Relaxed point defects in WZnNi6 (Cmmm)

Each is one defect in a periodic cell, named by the atoms that it adds and removes. Nearby atoms may have rearranged, and its site needn't be the most stable one. Unless it was free, the lattice is the bulk crystal's, which may come from another functional.

One W vacancy (Ni48W7Zn8, net moment 8.5 μB), relaxed in r2SCAN:
63
Lattice="0 0 -10.05 5.0718 -7.1024 5.025 -5.0718 -7.1024 -5.025" pbc="T T T"
Ni -2.54 -10.646 -12.553
Zn -2.593 -7.102 -12.567
Ni -2.54 -3.558 -12.553
Ni -3.814 -8.858 -11.304
Ni -1.28 -8.864 -11.308
Ni -3.814 -5.347 -11.304
Ni -1.28 -5.341 -11.308
Ni -2.549 -7.102 -10.062
W 0 -7.102 -10.039
Ni 0 0 -10.043
Ni -1.244 -12.442 -8.812
Ni 1.244 -12.442 -8.812
Ni -1.27 -8.876 -8.784
Ni 1.27 -8.876 -8.784
Ni -1.27 -5.329 -8.784
Ni 1.27 -5.329 -8.784
Ni -1.244 -1.762 -8.812
Ni 1.244 -1.762 -8.812
Zn 0 -10.666 -7.536
Zn -2.54 -7.102 -7.537
Ni 0 -7.102 -7.531
Zn 0 -3.539 -7.536
Ni -1.272 -8.88 -6.283
Ni 1.272 -8.88 -6.283
Ni -1.272 -5.325 -6.283
Ni 1.272 -5.325 -6.283
Ni 0 -10.654 -5.024
W -2.541 -10.64 -5.017
W 2.541 -10.64 -5.017
Ni -2.562 -7.102 -5.019
W 0 -7.102 -5.021
Ni 2.562 -7.102 -5.019
W -2.541 -3.564 -5.017
Ni 0 -3.55 -5.024
W 2.541 -3.564 -5.017
W 0 0 -4.99
Ni -1.272 -12.415 -3.762
Ni 1.272 -12.415 -3.762
Ni -1.277 -8.871 -3.756
Ni 1.277 -8.871 -3.756
Ni -1.277 -5.334 -3.756
Ni 1.277 -5.334 -3.756
Ni -1.272 -1.789 -3.762
Ni 1.272 -1.789 -3.762
Zn 0 -10.643 -2.505
Ni 2.54 -10.646 -2.502
Ni 0 -7.102 -2.507
Zn 2.593 -7.102 -2.517
Zn 0 -3.561 -2.505
Ni 2.54 -3.558 -2.502
Ni 0 0 -2.52
Ni 1.28 -8.864 -1.258
Ni 3.814 -8.858 -1.254
Ni 1.28 -5.341 -1.258
Ni 3.814 -5.347 -1.254
Ni -1.245 -12.44 -1.237
Ni 1.245 -12.44 -1.237
Ni -1.245 -1.765 -1.237
Ni 1.245 -1.765 -1.237
Ni 0 -10.644 -0.001
Ni 2.549 -7.102 -0.012
Ni 0 -3.561 -0.001
Zn 2.54 -7.102 2.513

One Ni vacancy (Ni47W8Zn8, net moment 5.7 μB), relaxed in r2SCAN:
63
Lattice="0 0 -10.05 5.0718 -7.1024 5.025 -5.0718 -7.1024 -5.025" pbc="T T T"
Ni -5.05 -7.102 -12.576
Ni -3.794 -8.867 -11.318
Ni -3.794 -5.338 -11.318
Ni -0.01 -10.641 -10.05
Ni -2.536 -7.102 -10.05
Ni -0.01 -3.564 -10.05
Ni -3.794 -8.867 -8.783
Ni -1.278 -8.867 -8.783
Ni 1.264 -8.871 -8.786
Ni -3.794 -5.338 -8.783
Ni -1.278 -5.338 -8.783
Ni 1.264 -5.334 -8.786
Zn 0 -10.654 -7.538
Ni 2.536 -10.643 -7.53
Ni -5.05 -7.102 -7.524
Ni -0.022 -7.102 -7.524
Zn 0 -3.551 -7.538
Ni 2.536 -3.562 -7.53
Zn -2.536 -7.102 -7.436
Ni -1.27 -8.894 -6.279
Ni 1.264 -8.867 -6.279
Ni -1.27 -5.31 -6.279
Ni 1.264 -5.338 -6.279
Ni -1.264 -1.769 -6.289
Ni 0.01 -10.667 -5.025
W 2.536 -10.65 -5.025
W -5.002 -7.102 -5.025
W -0.07 -7.102 -5.025
Ni 2.536 -7.102 -5.025
W -2.536 -3.551 -5.025
W 2.536 -3.555 -5.025
Ni 0.01 -3.538 -5.025
Ni -1.27 -8.894 -3.771
Ni 1.264 -8.867 -3.771
Ni 3.808 -8.867 -3.771
Ni -1.27 -5.31 -3.771
Ni 1.264 -5.338 -3.771
Ni 3.808 -5.338 -3.771
Ni -1.264 -1.769 -3.761
Zn -2.536 -7.102 -2.614
Zn 0 -10.654 -2.513
Ni 2.536 -10.643 -2.52
Ni -0.022 -7.102 -2.526
Zn 2.536 -7.102 -2.512
Zn 0 -3.551 -2.513
Ni 2.536 -3.562 -2.52
Ni 1.27 -12.413 -1.254
Ni -1.278 -8.867 -1.268
Ni 1.264 -8.871 -1.264
Ni -1.278 -5.338 -1.268
Ni 1.264 -5.334 -1.264
Ni 3.808 -5.334 -1.264
Ni 1.27 -1.792 -1.254
W 0.002 -7.102 0
Ni 2.536 -7.102 0
W 5.07 -7.102 0
W 2.536 -3.551 0
Ni 1.27 -12.413 1.254
Ni 3.808 -5.334 1.264
Ni 1.27 -1.792 1.254
Zn 2.536 -7.102 2.512
Ni 3.808 -8.867 3.771
Ni 3.808 -5.338 3.771

One Zn vacancy (Ni48W8Zn7, net moment 7.6 μB), relaxed in r2SCAN:
63
Lattice="0 0 -10.05 5.0718 -7.1024 5.025 -5.0718 -7.1024 -5.025" pbc="T T T"
W -5.07 -7.102 -15.07
Ni -3.786 -8.852 -13.79
Ni -3.786 -5.353 -13.79
Ni -5.028 -7.102 -12.563
Ni -3.786 -8.852 -11.335
Ni -3.786 -5.353 -11.335
W -2.536 -10.648 -10.054
W -5.07 -7.102 -10.055
Ni -2.536 -7.102 -10.137
W -2.536 -3.557 -10.054
Ni -3.801 -8.87 -8.797
Ni -1.271 -8.87 -8.797
Ni 1.269 -8.88 -8.79
Ni -3.801 -5.334 -8.797
Ni -1.271 -5.334 -8.797
Ni 1.269 -5.325 -8.79
Zn 0 -10.652 -7.538
Ni -2.536 -10.649 -7.538
Zn -2.536 -7.102 -7.538
Ni 0 -7.102 -7.538
Ni -2.536 -3.556 -7.538
Zn 0 -3.552 -7.538
Ni -3.801 -8.87 -6.278
Ni -1.271 -8.87 -6.278
Ni 1.269 -8.88 -6.285
Ni -3.801 -5.334 -6.278
Ni -1.271 -5.334 -6.278
Ni 1.269 -5.325 -6.285
Ni 0 -10.654 -5.025
W -2.536 -10.648 -5.021
W -0.001 -7.102 -5.02
Ni 2.536 -7.102 -5.028
W -2.536 -3.557 -5.021
Ni 0 -3.551 -5.025
Ni -2.536 -7.102 -4.938
Ni 1.269 -8.877 -3.765
Ni 3.803 -8.877 -3.765
Ni 1.269 -5.328 -3.765
Ni 3.803 -5.328 -3.765
Ni -1.269 -1.778 -3.765
Ni -1.286 -8.852 -3.74
Ni -1.286 -5.353 -3.74
Zn 0 -10.655 -2.513
Ni -2.536 -10.64 -2.513
Ni -0.044 -7.102 -2.513
Zn 2.536 -7.102 -2.513
Ni -2.536 -3.565 -2.513
Zn 0 -3.55 -2.513
Ni 0 0 -2.513
Ni -1.286 -8.852 -1.285
Ni 1.269 -8.877 -1.26
Ni 3.803 -8.877 -1.26
Ni -1.286 -5.353 -1.285
Ni 1.269 -5.328 -1.26
Ni 3.803 -5.328 -1.26
Ni -1.269 -1.778 -1.26
Ni 0 -10.654 0
W -0.001 -7.102 -0.005
Ni 2.536 -7.102 0.003
Ni 0 -3.551 0
Ni 3.803 -5.325 1.26
Zn 2.536 -7.102 2.513
Ni 3.803 -5.325 3.765
